Relaxed structures from a DFT study of COS adsorbed on bare CoSi2(111), ending in a Si-Co-Si trilayer

They can include metastable forms and reference structures, such as a clean host or a free molecule. Learned potentials proposed many of the starting structures, and made any amorphous part.

A slab (CCo27OSSi54), relaxed in r2SCAN+rVV10 with the first 27 atoms held:
84
Lattice="11.2586 0 0 -5.6293 9.7502 0 0 0 25" pbc="T T F"
Si 0 0 5
Si 3.753 0 5
Si 7.506 0 5
Si -1.876 3.25 5
Si 1.876 3.25 5
Si 5.629 3.25 5
Si -3.753 6.5 5
Si 0 6.5 5
Si 3.753 6.5 5
Co 0 2.167 5.766
Co 3.753 2.167 5.766
Co 7.506 2.167 5.766
Co -1.876 5.417 5.766
Co 1.876 5.417 5.766
Co 5.629 5.417 5.766
Co -3.753 8.667 5.766
Co 0 8.667 5.766
Co 3.753 8.667 5.766
Si 1.876 1.083 6.532
Si 5.629 1.083 6.532
Si 9.382 1.083 6.532
Si 0 4.333 6.532
Si 3.753 4.333 6.532
Si 7.506 4.333 6.532
Si -1.876 7.583 6.532
Si 1.876 7.583 6.532
Si 5.629 7.583 6.532
Si -0.007 2.165 8.038
Si 3.745 2.159 8.042
Si 7.513 2.174 8.039
Si -1.88 5.41 8.041
Si 1.874 5.409 8.049
Si 5.642 5.415 8.04
Si -3.75 8.651 8.037
Si -0.004 8.663 8.049
Si 3.761 8.669 8.045
Co 1.865 1.067 8.821
Co 5.631 1.086 8.842
Co 9.386 1.089 8.841
Co 0 4.325 8.846
Co 3.758 4.33 8.85
Co 7.508 4.331 8.849
Co -1.875 7.576 8.844
Co 5.64 7.578 8.844
Co 1.878 7.579 8.852
Si 7.508 0.003 9.574
Si -1.876 3.249 9.646
Si 1.876 3.238 9.566
Si 5.644 3.254 9.629
Si -3.748 6.493 9.645
Si -0.003 6.49 9.612
Si 3.761 6.496 9.581
Si -1.877 9.744 9.577
Si 5.624 9.743 9.629
Si 1.861 1.061 11.104
Si 5.627 1.113 11.133
Si 9.392 1.093 11.13
Si 3.782 4.305 11.145
Si 7.51 4.327 11.133
Si -1.871 7.568 11.144
Si 1.864 7.568 11.15
Si 5.647 7.578 11.133
Si -0.007 4.336 11.151
Co 1.874 3.22 11.836
Co 5.637 3.249 11.943
Co 3.751 6.484 11.861
Co -5.624 9.747 11.931
Co -1.89 9.746 11.855
Co 1.863 9.745 11.853
Co -1.866 3.251 11.954
Co -3.741 6.503 11.952
Co 0.002 6.498 11.984
Si 3.743 2.15 12.53
Si 3.758 8.676 12.495
Si -0.002 2.151 12.568
Si 7.519 2.161 12.575
Si 1.915 5.34 12.554
Si -1.913 5.393 12.58
Si 5.644 5.42 12.571
Si -3.759 8.671 12.57
Si -0.038 8.744 12.557
C 0.38 6.881 13.76
O 0.122 8.09 14.206
S 1.399 5.83 14.678

A slab (CCo27OSSi54), relaxed in r2SCAN+rVV10 with the first 27 atoms held:
84
Lattice="11.2586 0 0 -5.6293 9.7502 0 0 0 25" pbc="T T F"
Si 0 0 5
Si 3.753 0 5
Si 7.506 0 5
Si -1.876 3.25 5
Si 1.876 3.25 5
Si 5.629 3.25 5
Si -3.753 6.5 5
Si 0 6.5 5
Si 3.753 6.5 5
Co 0 2.167 5.766
Co 3.753 2.167 5.766
Co 7.506 2.167 5.766
Co -1.876 5.417 5.766
Co 1.876 5.417 5.766
Co 5.629 5.417 5.766
Co -3.753 8.667 5.766
Co 0 8.667 5.766
Co 3.753 8.667 5.766
Si 1.876 1.083 6.532
Si 5.629 1.083 6.532
Si 9.382 1.083 6.532
Si 0 4.333 6.532
Si 3.753 4.333 6.532
Si 7.506 4.333 6.532
Si -1.876 7.583 6.532
Si 1.876 7.583 6.532
Si 5.629 7.583 6.532
Si -0.008 2.171 8.037
Si 3.762 2.172 8.038
Si 7.509 2.172 8.04
Si -1.877 5.406 8.04
Si 1.881 5.407 8.045
Si 5.64 5.405 8.039
Si -3.748 8.676 8.042
Si 0.003 8.672 8.049
Si 3.759 8.671 8.049
Co 1.877 1.1 8.821
Co 5.631 1.087 8.846
Co 9.384 1.084 8.844
Co 0 4.326 8.843
Co 3.765 4.326 8.842
Co 7.512 4.331 8.848
Co -1.873 7.58 8.848
Co 5.64 7.58 8.843
Co 1.881 7.584 8.852
Si 0.004 0.003 9.576
Si 3.752 0.004 9.565
Si 7.509 0.006 9.612
Si -1.874 3.248 9.644
Si 1.883 3.256 9.629
Si 5.639 3.25 9.647
Si 0.002 6.494 9.58
Si 3.763 6.496 9.574
Si 7.512 6.485 9.629
Si 1.88 1.106 11.103
Si 9.382 1.085 11.144
Si 0.002 4.317 11.132
Si 3.772 4.319 11.131
Si 7.515 4.331 11.133
Si -1.898 7.571 11.144
Si 1.887 7.601 11.149
Si 5.673 7.569 11.135
Si 5.651 1.086 11.15
Co 3.742 0.015 11.835
Co 0.017 0.012 11.855
Co -1.867 3.237 11.949
Co 1.884 3.244 11.93
Co -3.743 6.492 11.942
Co 0.002 6.507 11.86
Co 3.77 6.512 11.853
Co 5.638 3.238 11.955
Co 1.887 9.748 11.984
Si 1.891 5.406 12.494
Si -3.753 8.682 12.53
Si 0.015 2.168 12.569
Si 3.749 2.175 12.568
Si 7.516 2.208 12.58
Si -1.87 5.4 12.569
Si 5.629 5.407 12.574
Si -0.073 8.669 12.553
Si 3.85 8.66 12.557
C 2.027 9.227 13.76
O 3.205 8.849 14.205
S 0.608 8.868 14.676

A slab (CCo27OSSi54), relaxed in r2SCAN+rVV10 with the first 27 atoms held:
84
Lattice="11.2586 0 0 -5.6293 9.7502 0 0 0 25" pbc="T T F"
Si 0 0 5
Si 3.753 0 5
Si 7.506 0 5
Si -1.876 3.25 5
Si 1.876 3.25 5
Si 5.629 3.25 5
Si -3.753 6.5 5
Si 0 6.5 5
Si 3.753 6.5 5
Co 0 2.167 5.766
Co 3.753 2.167 5.766
Co 7.506 2.167 5.766
Co -1.876 5.417 5.766
Co 1.876 5.417 5.766
Co 5.629 5.417 5.766
Co -3.753 8.667 5.766
Co 0 8.667 5.766
Co 3.753 8.667 5.766
Si 1.876 1.083 6.532
Si 5.629 1.083 6.532
Si 9.382 1.083 6.532
Si 0 4.333 6.532
Si 3.753 4.333 6.532
Si 7.506 4.333 6.532
Si -1.876 7.583 6.532
Si 1.876 7.583 6.532
Si 5.629 7.583 6.532
Si -0.036 2.135 8.007
Si 3.795 2.189 8.049
Si -1.92 5.39 8.008
Si 1.915 5.431 8.04
Si -3.797 8.646 8.011
Si 0.031 8.69 8.04
Si 7.511 2.163 8.062
Si 5.629 5.421 8.061
Si 3.75 8.658 8.062
Co -0.021 4.309 8.75
Co 1.865 1.074 8.757
Co -1.903 7.572 8.762
Co 9.395 1.077 8.862
Co 7.513 4.335 8.858
Co 5.637 7.586 8.868
Co 5.632 1.079 9.002
Co 3.752 4.333 9.006
Co 1.86 7.571 9.001
Si -0.069 6.453 9.335
Si 1.814 3.214 9.382
Si -1.935 9.713 9.384
Si 0.041 0.013 9.628
Si -1.844 3.264 9.609
Si -3.717 6.513 9.631
Si 7.585 0.038 9.694
Si 5.708 3.292 9.707
Si 3.826 6.542 9.709
Si 2.034 1.173 11.027
Si 0.163 4.441 11.013
Si -1.715 7.667 11.044
Si 7.678 4.426 11.148
Si 9.58 1.198 11.157
Si 5.821 7.672 11.168
Si 5.948 1.263 11.288
Si 4.074 4.513 11.294
Si 2.212 7.775 11.291
Co 0.31 6.703 11.53
Co 4.005 0.16 11.578
Co 2.142 3.398 11.58
Co 0.242 0.13 11.932
Co -1.639 3.41 11.9
Co -3.492 6.604 11.935
Co 7.749 0.141 12.023
Co 5.867 3.381 12.061
Co 3.969 6.619 12.051
Si 0.273 2.33 12.441
Si 3.914 2.263 12.398
Si 2.01 5.488 12.501
Si -3.478 8.809 12.454
Si 0.153 8.784 12.488
Si -1.555 5.575 12.614
Si 7.8 2.319 12.671
Si 5.893 5.591 12.697
Si 4.036 8.818 12.674
C 0.003 6.351 13.475
O 1.062 5.569 13.924
S -0.198 7.885 14.413

A slab (CCo27OSSi54), relaxed in r2SCAN+rVV10 with the first 27 atoms held:
84
Lattice="11.2586 0 0 -5.6293 9.7502 0 0 0 25" pbc="T T F"
Si 0 0 5
Si 3.753 0 5
Si 7.506 0 5
Si -1.876 3.25 5
Si 1.876 3.25 5
Si 5.629 3.25 5
Si -3.753 6.5 5
Si 0 6.5 5
Si 3.753 6.5 5
Co 0 2.167 5.766
Co 3.753 2.167 5.766
Co 7.506 2.167 5.766
Co -1.876 5.417 5.766
Co 1.876 5.417 5.766
Co 5.629 5.417 5.766
Co -3.753 8.667 5.766
Co 0 8.667 5.766
Co 3.753 8.667 5.766
Si 1.876 1.083 6.532
Si 5.629 1.083 6.532
Si 9.382 1.083 6.532
Si 0 4.333 6.532
Si 3.753 4.333 6.532
Si 7.506 4.333 6.532
Si -1.876 7.583 6.532
Si 1.876 7.583 6.532
Si 5.629 7.583 6.532
Si 3.751 2.163 8.033
Si 1.879 5.432 8.027
Si 5.619 5.42 8.038
Si -3.751 8.665 8.026
Si 0.004 8.66 8.026
Si 3.753 8.658 8.031
Si 0.024 2.15 8.051
Si 7.493 2.143 8.053
Si -1.862 5.44 8.052
Co 9.384 1.072 8.845
Co 0.021 4.338 8.831
Co 3.739 4.338 8.826
Co 7.508 4.324 8.838
Co 1.878 7.585 8.833
Co 5.633 7.582 8.829
Co 1.903 1.064 8.877
Co 5.613 1.062 8.883
Co -1.873 7.609 8.87
Si -1.861 3.25 9.555
Si 1.882 3.242 9.641
Si 5.617 3.252 9.577
Si -3.752 6.51 9.625
Si 0.007 6.506 9.639
Si 3.754 6.505 9.629
Si -5.624 9.745 9.64
Si -1.872 9.747 9.696
Si 1.881 9.734 9.664
Si 9.367 1.063 11.133
Si 0.015 4.333 11.12
Si 3.75 4.36 11.102
Si 7.503 4.378 11.135
Si 1.903 7.569 11.112
Si 5.62 7.566 11.1
Si 1.906 1.061 11.175
Si 5.641 1.066 11.172
Si -1.88 7.602 11.161
Co 9.371 3.251 11.833
Co 11.254 0.003 11.937
Co 1.881 3.25 11.943
Co 5.643 3.255 11.852
Co -3.748 6.516 11.93
Co 0.008 6.492 11.943
Co 3.747 6.497 11.942
Co 1.884 9.687 12.009
Co 3.773 0.003 12.275
Si -0.007 2.174 12.537
Si -1.871 5.413 12.543
Si 7.511 2.226 12.618
Si 3.765 2.281 12.559
Si 1.881 5.407 12.607
Si 5.624 5.424 12.568
Si -3.848 8.628 12.606
Si 0.042 8.58 12.568
Si 3.822 8.627 12.606
C 3.754 0.038 14.015
S 7.489 0.767 14.136
O 3.737 0.054 15.166

A slab (CCo27OSSi54), relaxed in rev-vdW-DF2 with the first 27 atoms held:
84
Lattice="11.3464 0 0 -5.6732 9.8263 0 0 0 25.195" pbc="T T F"
Si 0 0 5.039
Si 3.782 0 5.039
Si 7.564 0 5.039
Si -1.891 3.275 5.039
Si 1.891 3.275 5.039
Si 5.673 3.275 5.039
Si -3.782 6.551 5.039
Si 0 6.551 5.039
Si 3.782 6.551 5.039
Co 0 2.184 5.811
Co 3.782 2.184 5.811
Co 7.565 2.184 5.811
Co -1.891 5.459 5.811
Co 1.891 5.459 5.811
Co 5.673 5.459 5.811
Co -3.782 8.735 5.811
Co 0 8.735 5.811
Co 3.782 8.735 5.811
Si 1.891 1.091 6.583
Si 5.673 1.091 6.583
Si 9.455 1.091 6.583
Si 0 4.367 6.583
Si 3.782 4.367 6.583
Si 7.564 4.367 6.583
Si -1.891 7.642 6.583
Si 1.891 7.642 6.583
Si 5.673 7.642 6.583
Si -0.007 2.182 8.099
Si 3.771 2.173 8.104
Si 7.574 2.192 8.101
Si -1.894 5.453 8.102
Si 1.888 5.451 8.114
Si 5.688 5.459 8.102
Si -3.778 8.717 8.098
Si -0.005 8.732 8.113
Si 3.792 8.738 8.109
Co 1.875 1.071 8.891
Co 5.674 1.097 8.91
Co 9.461 1.098 8.915
Co -0.002 4.357 8.918
Co 3.789 4.361 8.917
Co 7.569 4.366 8.922
Co -1.889 7.634 8.916
Co 1.893 7.639 8.923
Co 5.686 7.639 8.916
Si 1.891 3.26 9.645
Si 7.566 0.005 9.66
Si -1.891 3.274 9.735
Si 5.691 3.28 9.714
Si -3.777 6.544 9.734
Si -0.001 6.54 9.697
Si 3.792 6.546 9.66
Si -1.892 9.82 9.661
Si 5.667 9.818 9.722
Si 1.875 1.065 11.194
Si 5.67 1.129 11.216
Si 9.463 1.1 11.225
Si 3.818 4.333 11.228
Si -0.005 4.37 11.242
Si 7.57 4.362 11.228
Si -1.883 7.624 11.236
Si 1.879 7.628 11.243
Si 5.69 7.635 11.226
Co 1.892 3.242 11.929
Co 5.687 3.277 12.048
Co 3.778 6.53 11.956
Co -5.671 9.82 12.043
Co -1.904 9.821 11.956
Co 1.873 9.821 11.956
Co -1.878 3.276 12.061
Co 0.007 6.549 12.088
Co -3.77 6.555 12.058
Si 3.782 8.738 12.635
Si 0.001 2.167 12.702
Si 3.776 2.167 12.666
Si 7.577 2.175 12.715
Si -1.928 5.436 12.716
Si 1.936 5.374 12.67
Si 5.683 5.464 12.71
Si -3.788 8.74 12.706
Si -0.04 8.82 12.678
C 0.378 6.921 13.881
O 0.113 8.132 14.338
S 1.381 5.852 14.809

A slab (CCo27OSSi54), relaxed in vdW-DF2 with the first 27 atoms held:
84
Lattice="11.6053 0 0 -5.8027 10.0505 0 0 0 25.77" pbc="T T F"
Si 0 0 5.154
Si 3.869 0 5.154
Si 7.737 0 5.154
Si -1.934 3.35 5.154
Si 1.934 3.35 5.154
Si 5.802 3.35 5.154
Si -3.869 6.7 5.154
Si 0 6.7 5.154
Si 3.869 6.7 5.154
Co 0 2.234 5.944
Co 3.869 2.234 5.944
Co 7.737 2.234 5.944
Co -1.934 5.584 5.944
Co 1.934 5.584 5.944
Co 5.802 5.584 5.944
Co -3.869 8.934 5.944
Co 0 8.934 5.944
Co 3.869 8.934 5.944
Si 1.934 1.116 6.733
Si 5.802 1.116 6.733
Si 9.671 1.116 6.733
Si 0 4.466 6.733
Si 3.869 4.466 6.733
Si 7.737 4.466 6.733
Si -1.934 7.817 6.733
Si 1.934 7.817 6.733
Si 5.802 7.817 6.733
Si -0.001 2.23 8.278
Si 3.85 2.216 8.284
Si 7.751 2.24 8.282
Si -1.931 5.58 8.285
Si 1.935 5.572 8.301
Si 5.822 5.586 8.284
Si -3.857 8.914 8.275
Si -0.004 8.936 8.299
Si 3.883 8.936 8.292
Co 1.916 1.087 9.095
Co 5.803 1.127 9.113
Co 9.683 1.121 9.123
Co 0.002 4.453 9.125
Co 3.881 4.455 9.121
Co 7.747 4.467 9.129
Co -1.928 7.811 9.126
Co 1.937 7.815 9.129
Co 5.822 7.817 9.122
Si 7.739 0.007 9.883
Si 1.939 3.329 9.868
Si 5.827 3.357 9.944
Si 0.002 6.687 9.928
Si 3.882 6.693 9.873
Si -1.934 10.046 9.898
Si -1.93 3.345 9.969
Si -3.861 6.696 9.968
Si 5.799 10.041 9.967
Si 1.924 1.083 11.458
Si 9.683 1.12 11.493
Si 5.804 1.173 11.473
Si 3.925 4.42 11.492
Si 0.001 4.471 11.513
Si 7.753 4.462 11.492
Si -1.913 7.793 11.508
Si 1.928 7.8 11.513
Si 5.824 7.809 11.492
Co 1.945 3.312 12.2
Co 3.869 6.671 12.213
Co -1.939 10.045 12.244
Co 1.913 10.045 12.227
Co -1.911 3.346 12.34
Co 5.833 3.356 12.327
Co -3.85 6.709 12.337
Co -5.795 10.041 12.337
Co 0.02 6.695 12.373
Si 0.005 2.212 13.021
Si 3.876 2.22 12.989
Si 7.758 2.223 13.034
Si 2.001 5.482 12.967
Si -1.981 5.551 13.029
Si 5.817 5.591 13.026
Si -3.872 8.942 13.029
Si 3.869 8.937 12.952
Si -0.037 9.043 12.984
C 0.397 7.074 14.207
O 0.128 8.292 14.653
S 1.405 5.998 15.147

A slab (CCo27OSSi54), relaxed in rev-vdW-DF2 with the first 27 atoms held:
84
Lattice="11.3464 0 0 -5.6732 9.8263 0 0 0 25.195" pbc="T T F"
Si 0 0 5.039
Si 3.782 0 5.039
Si 7.564 0 5.039
Si -1.891 3.275 5.039
Si 1.891 3.275 5.039
Si 5.673 3.275 5.039
Si -3.782 6.551 5.039
Si 0 6.551 5.039
Si 3.782 6.551 5.039
Co 0 2.184 5.811
Co 3.782 2.184 5.811
Co 7.565 2.184 5.811
Co -1.891 5.459 5.811
Co 1.891 5.459 5.811
Co 5.673 5.459 5.811
Co -3.782 8.735 5.811
Co 0 8.735 5.811
Co 3.782 8.735 5.811
Si 1.891 1.091 6.583
Si 5.673 1.091 6.583
Si 9.455 1.091 6.583
Si 0 4.367 6.583
Si 3.782 4.367 6.583
Si 7.564 4.367 6.583
Si -1.891 7.642 6.583
Si 1.891 7.642 6.583
Si 5.673 7.642 6.583
Si 0.005 2.222 8.109
Si 3.784 2.185 8.097
Si 7.579 2.186 8.095
Si 1.881 5.447 8.092
Si -1.888 5.452 8.089
Si 5.674 5.453 8.097
Si -3.766 8.724 8.111
Si 0.004 8.726 8.096
Si 3.769 8.724 8.112
Co 1.891 1.099 8.9
Co 5.683 1.09 8.901
Co 9.476 1.105 8.895
Co 3.775 4.364 8.904
Co 7.575 4.362 8.906
Co -1.864 7.623 8.946
Co 1.869 7.612 8.937
Co 5.679 7.636 8.905
Co -0.013 4.399 8.983
Si 0.006 0 9.711
Si 3.785 0.003 9.677
Si 1.887 3.277 9.732
Si 5.673 3.278 9.69
Si -3.777 6.544 9.722
Si 3.781 6.545 9.721
Si 1.914 9.817 9.693
Si 9.448 3.27 9.764
Si -0.001 6.558 9.806
Si 1.902 1.095 11.213
Si 5.718 1.101 11.188
Si 9.48 1.101 11.202
Si 3.801 4.347 11.205
Si 7.543 4.376 11.195
Si 5.691 7.626 11.209
Si -0.041 4.401 11.315
Si -1.89 7.612 11.262
Si 1.865 7.615 11.256
Co 0.017 0.01 12.027
Co 1.865 3.282 12.048
Co 5.685 3.265 12.008
Co 3.768 6.538 12.034
Co 7.567 6.544 12.044
Co -1.875 9.821 11.974
Co 2.001 9.782 11.982
Co 9.394 3.244 12.114
Co -0.007 6.621 12.439
Si -0.011 2.17 12.733
Si 3.772 2.192 12.691
Si 1.971 5.406 12.731
Si 5.654 5.451 12.72
Si 3.891 8.684 12.676
Si -3.783 8.752 12.7
Si -1.985 5.401 12.762
Si 0.006 8.93 12.779
Si 7.471 2.142 12.857
S 7.074 0.225 14.178
C 0.007 6.608 14.188
O 0.016 6.602 15.348

A slab (CCo27OSSi54), relaxed in vdW-DF2 with the first 27 atoms held:
84
Lattice="11.6053 0 0 -5.8027 10.0505 0 0 0 25.77" pbc="T T F"
Si 0 0 5.154
Si 3.869 0 5.154
Si 7.737 0 5.154
Si -1.934 3.35 5.154
Si 1.934 3.35 5.154
Si 5.802 3.35 5.154
Si -3.869 6.7 5.154
Si 0 6.7 5.154
Si 3.869 6.7 5.154
Co 0 2.234 5.944
Co 3.869 2.234 5.944
Co 7.737 2.234 5.944
Co -1.934 5.584 5.944
Co 1.934 5.584 5.944
Co 5.802 5.584 5.944
Co -3.869 8.934 5.944
Co 0 8.934 5.944
Co 3.869 8.934 5.944
Si 1.934 1.116 6.733
Si 5.802 1.116 6.733
Si 9.671 1.116 6.733
Si 0 4.466 6.733
Si 3.869 4.466 6.733
Si 7.737 4.466 6.733
Si -1.934 7.817 6.733
Si 1.934 7.817 6.733
Si 5.802 7.817 6.733
Si 3.881 2.229 8.276
Si 7.758 2.234 8.271
Si 0.013 2.278 8.289
Si -1.935 5.576 8.263
Si 1.924 5.568 8.275
Si 5.804 5.578 8.274
Si -3.849 8.923 8.29
Si 0.003 8.926 8.276
Si 3.851 8.922 8.294
Co 1.94 1.122 9.103
Co 5.823 1.114 9.116
Co 9.702 1.13 9.095
Co 3.866 4.459 9.11
Co 7.747 4.459 9.107
Co 5.806 7.812 9.113
Co -0.02 4.504 9.211
Co -1.908 7.794 9.153
Co 1.908 7.785 9.154
Si 3.875 0.004 9.913
Si 5.803 3.351 9.937
Si 1.969 10.043 9.94
Si 0.014 0.001 9.952
Si 1.934 3.347 9.96
Si 9.657 3.338 10.012
Si 3.868 6.692 9.956
Si 7.739 6.691 9.953
Si -0.005 6.713 10.072
Si 7.705 4.482 11.443
Si 1.96 1.12 11.476
Si 5.865 1.125 11.459
Si 9.717 1.12 11.454
Si 3.891 4.439 11.469
Si -1.946 7.78 11.525
Si 1.893 7.785 11.539
Si 5.821 7.798 11.476
Si -0.062 4.51 11.606
Co 0.034 0.012 12.315
Co 5.812 3.336 12.305
Co 1.894 3.363 12.322
Co 3.847 6.683 12.315
Co 7.736 6.69 12.321
Co -1.908 10.044 12.258
Co 2.08 10.006 12.271
Co 9.587 3.3 12.415
Co -0.022 6.79 12.795
Si -0.016 2.216 13.049
Si 3.837 2.251 13.015
Si 2.02 5.525 13.047
Si 5.776 5.575 13.04
Si 4.017 8.868 12.994
Si -3.863 8.954 13.024
Si -2.056 5.503 13.084
Si 0.02 9.167 13.105
Si 7.605 2.186 13.23
S 7.204 0.227 14.543
C -0.023 6.762 14.581
O -0.022 6.751 15.742
